Relaxed crystal structures

Ho3P2S (Immm), relaxed in r2SCAN:
{"group": "Immm", "cell": {"a": 3.95, "b": 5.574, "c": 11.846}, "sites": [["Ho", "2a", 0, 0, 0], ["Ho", "4i", 0, 0, 0.3291], ["P", "4j", 0.5, 0, 0.1656], ["S", "2d", 0.5, 0, 0.5]]}

Ni4P3S5 (R3), relaxed in r2SCAN:
{"group": "R3", "cell": {"a": 7.913, "c": 9.594}, "sites": [["Ni", "3a", 0, 0, 0], ["Ni", "9b", -0.0006, 0.4929, 0.0049], ["P", "9b", 0.0202, 0.2567, 0.875], ["S", "3a", 0, 0, 0.3964], ["S", "3a", 0, 0, 0.6127], ["S", "9b", 0.0944, 0.6871, 0.8013]]}
